Relaxed crystal structures

LaZr5N4 (C2/m), relaxed in r2SCAN:
{"group": "C2/m", "cell": {"a": 14.292, "b": 3.348, "c": 6.89, "beta": 104.76}, "sites": [["La", "2a", 0, 0, 0], ["Zr", "2c", 0, 0, 0.5], ["Zr", "4i", 0.3254, 0, 0.6826], ["Zr", "4i", 0.3363, 0, 0.1452], ["N", "4i", 0.1797, 0, 0.0955], ["N", "4i", 0.4895, 0, 0.7117]]}

ScZr5N4 (C2/m), relaxed in PBEsol:
{"group": "C2/m", "cell": {"a": 13.801, "b": 3.245, "c": 6.506, "beta": 104.04}, "sites": [["Sc", "2a", 0, 0, 0], ["Zr", "2c", 0, 0, 0.5], ["Zr", "4i", 0.3331, 0, 0.6823], ["Zr", "4i", 0.3369, 0, 0.1528], ["N", "4i", 0.1662, 0, 0.0841], ["N", "4i", 0.4968, 0, 0.7491]]}
